Relaxed structures: Cs2NbSBr5

In Cs2NbSBr5, one S atom in 4 was replaced by O, P or Bi. All runs used one cell of 36 atoms, in which the atoms and the lattice relaxed.

Cs2NbSBr5 (I4mm), relaxed in r2SCAN:
{"group": "I4mm", "cell": {"a": 7.565, "c": 11.074}, "sites": [["Br", "2a", 0, 0, 0.4793], ["Br", "8c", 0.24, 0.24, 0.2505], ["Cs", "4b", 0, 0.5, 0.4994], ["Nb", "2a", 0, 0, 0.2253], ["S", "2a", 0, 0, 0.028]]}

Cs2NbSBr5 (I4mm), relaxed in PBEsol:
{"group": "I4mm", "cell": {"a": 7.407, "c": 10.877}, "sites": [["Br", "2a", 0, 0, 0.4804], ["Br", "8c", 0.2432, 0.2432, 0.251], ["Cs", "4b", 0, 0.5, 0.4998], ["Nb", "2a", 0, 0, 0.2254], ["S", "2a", 0, 0, 0.0242]]}

Cs2NbSBr5 (I4mm), relaxed in r2SCAN+D3(BJ):
{"group": "I4mm", "cell": {"a": 7.467, "c": 10.889}, "sites": [["Br", "2a", 0, 0, 0.4825], ["Br", "8c", 0.2428, 0.2428, 0.2507], ["Cs", "4b", 0, 0.5, 0.4994], ["Nb", "2a", 0, 0, 0.225], ["S", "2a", 0, 0, 0.0243]]}

O substituting for S in Cs2NbSBr5 (I4mm), 1 in 4, relaxed in r2SCAN:
{"group": "I4mm", "cell": {"a": 10.669, "c": 22.221}, "sites": [["Br", "2a", 0, 0, 0.2617], ["Br", "2a", 0, 0, 0.7584], ["Br", "4b", 0, 0.5, 0.0112], ["Br", "8d", 0, 0.2405, 0.3758], ["Br", "8d", 0, 0.2417, 0.8762], ["Br", "8d", 0, 0.259, 0.1254], ["Br", "8d", 0, 0.2597, 0.6248], ["Cs", "8c", 0.2475, 0.2475, 0.0011], ["Cs", "8c", 0.2498, 0.2498, 0.7513], ["Nb", "2a", 0, 0, 0.3886], ["Nb", "2a", 0, 0, 0.8863], ["Nb", "4b", 0, 0.5, 0.1376], ["O", "2a", 0, 0, 0.9634], ["S", "2a", 0, 0, 0.4869], ["S", "4b", 0, 0.5, 0.236]]}

O substituting for S in Cs2NbSBr5 (I4mm), 1 in 4, relaxed in PBEsol:
{"group": "I4mm", "cell": {"a": 10.455, "c": 21.847}, "sites": [["Br", "2a", 0, 0, 0.2613], ["Br", "2a", 0, 0, 0.7577], ["Br", "4b", 0, 0.5, 0.0107], ["Br", "8d", 0, 0.2436, 0.3757], ["Br", "8d", 0, 0.2448, 0.8757], ["Br", "8d", 0, 0.256, 0.1253], ["Br", "8d", 0, 0.2567, 0.6247], ["Cs", "8c", 0.2481, 0.2481, 0.0009], ["Cs", "8c", 0.2497, 0.2497, 0.7509], ["Nb", "2a", 0, 0, 0.3886], ["Nb", "2a", 0, 0, 0.8863], ["Nb", "4b", 0, 0.5, 0.1377], ["O", "2a", 0, 0, 0.9651], ["S", "2a", 0, 0, 0.4888], ["S", "4b", 0, 0.5, 0.2379]]}

P substituting for S in Cs2NbSBr5 (I4mm), 1 in 4, spin-polarized, relaxed in r2SCAN:
{"group": "I4mm", "cell": {"a": 10.726, "c": 22.111}, "sites": [["Br", "2a", 0, 0, 0.2597], ["Br", "2a", 0, 0, 0.7573], ["Br", "4b", 0, 0.5, 0.01], ["Br", "8d", 0, 0.2395, 0.3742], ["Br", "8d", 0, 0.2403, 0.8765], ["Br", "8d", 0, 0.2605, 0.6247], ["Br", "8d", 0, 0.2607, 0.1244], ["Cs", "8c", 0.2472, 0.2472, 0.5006], ["Cs", "8c", 0.2493, 0.2493, 0.7503], ["Nb", "2a", 0, 0, 0.3865], ["Nb", "2a", 0, 0, 0.8857], ["Nb", "4b", 0, 0.5, 0.1373], ["P", "2a", 0, 0, 0.9889], ["S", "2a", 0, 0, 0.4854], ["S", "4b", 0, 0.5, 0.2361]]}

P substituting for S in Cs2NbSBr5 (I4mm), 1 in 4, spin-polarized, relaxed in PBEsol:
{"group": "I4mm", "cell": {"a": 10.507, "c": 21.628}, "sites": [["Br", "2a", 0, 0, 0.2586], ["Br", "2a", 0, 0, 0.7574], ["Br", "4b", 0, 0.5, 0.0087], ["Br", "8d", 0, 0.2426, 0.3738], ["Br", "8d", 0, 0.2432, 0.8771], ["Br", "8d", 0, 0.2573, 0.6243], ["Br", "8d", 0, 0.2575, 0.1236], ["Cs", "8c", 0.2472, 0.2472, 0.5001], ["Cs", "8c", 0.2488, 0.2488, 0.75], ["Nb", "2a", 0, 0, 0.3863], ["Nb", "2a", 0, 0, 0.8874], ["Nb", "4b", 0, 0.5, 0.1368], ["P", "2a", 0, 0, 0.9926], ["S", "2a", 0, 0, 0.4877], ["S", "4b", 0, 0.5, 0.2381]]}

Bi substituting for S in Cs2NbSBr5 (I4mm), 1 in 4, spin-polarized, relaxed in r2SCAN:
{"group": "I4mm", "cell": {"a": 10.83, "c": 21.993}, "sites": [["Bi", "2a", 0, 0, 0.0078], ["Br", "2a", 0, 0, 0.258], ["Br", "2a", 0, 0, 0.7561], ["Br", "4b", 0, 0.5, 0.0098], ["Br", "8d", 0, 0.2376, 0.3725], ["Br", "8d", 0, 0.2389, 0.8758], ["Br", "8d", 0, 0.2622, 0.6252], ["Br", "8d", 0, 0.2631, 0.125], ["Cs", "8c", 0.2409, 0.2409, 0.4991], ["Cs", "8c", 0.2481, 0.2481, 0.7502], ["Nb", "2a", 0, 0, 0.3841], ["Nb", "2a", 0, 0, 0.8827], ["Nb", "4b", 0, 0.5, 0.1378], ["S", "2a", 0, 0, 0.4838], ["S", "4b", 0, 0.5, 0.2371]]}

Bi substituting for S in Cs2NbSBr5 (I4mm), 1 in 4, spin-polarized, relaxed in PBEsol:
{"group": "I4mm", "cell": {"a": 10.636, "c": 21.31}, "sites": [["Bi", "2a", 0, 0, 0.0175], ["Br", "2a", 0, 0, 0.2546], ["Br", "2a", 0, 0, 0.7599], ["Br", "4b", 0, 0.5, 0.0069], ["Br", "8d", 0, 0.2404, 0.3708], ["Br", "8d", 0, 0.2409, 0.8792], ["Br", "8d", 0, 0.2593, 0.6241], ["Br", "8d", 0, 0.2598, 0.1225], ["Cs", "8c", 0.24, 0.24, 0.4978], ["Cs", "8c", 0.2456, 0.2456, 0.7505], ["Nb", "2a", 0, 0, 0.3822], ["Nb", "2a", 0, 0, 0.8908], ["Nb", "4b", 0, 0.5, 0.136], ["S", "2a", 0, 0, 0.4853], ["S", "4b", 0, 0.5, 0.2386]]}

Bi substituting for S in Cs2NbSBr5 (I4mm), 1 in 4, spin-polarized, relaxed in r2SCAN+D3(BJ):
{"group": "I4mm", "cell": {"a": 10.688, "c": 21.623}, "sites": [["Bi", "2a", 0, 0, 0.0098], ["Br", "2a", 0, 0, 0.2561], ["Br", "2a", 0, 0, 0.7547], ["Br", "4b", 0, 0.5, 0.0082], ["Br", "8d", 0, 0.2405, 0.3722], ["Br", "8d", 0, 0.2418, 0.8756], ["Br", "8d", 0, 0.2594, 0.6251], ["Br", "8d", 0, 0.2603, 0.125], ["Cs", "8c", 0.2412, 0.2412, 0.499], ["Cs", "8c", 0.248, 0.248, 0.7503], ["Nb", "2a", 0, 0, 0.3841], ["Nb", "2a", 0, 0, 0.8833], ["Nb", "4b", 0, 0.5, 0.138], ["S", "2a", 0, 0, 0.4855], ["S", "4b", 0, 0.5, 0.239]]}
